Relaxed surfaces of Se2Nb (R-3m)

Miller indices refer to the conventional cell with roughly a = 3.5 Å, c = 19.3 Å. A slab's termination, or an adsorbate's site, needn't be the most stable one. Unless it was free, the lattice is the bulk crystal's, which may come from another functional.

A (0001) slab (2 Nb and 4 Se atoms), relaxed in r2SCAN+D4:
6
Lattice="3.4878 0 0 -1.7439 3.0206 0 0 0 24.5791" pbc="T T F"
Se 0 0 7.389
Nb 0 2.014 9.038
Se 1.744 1.007 10.682
Se 0 2.014 13.897
Nb 1.744 1.007 15.541
Se 0 0 17.191
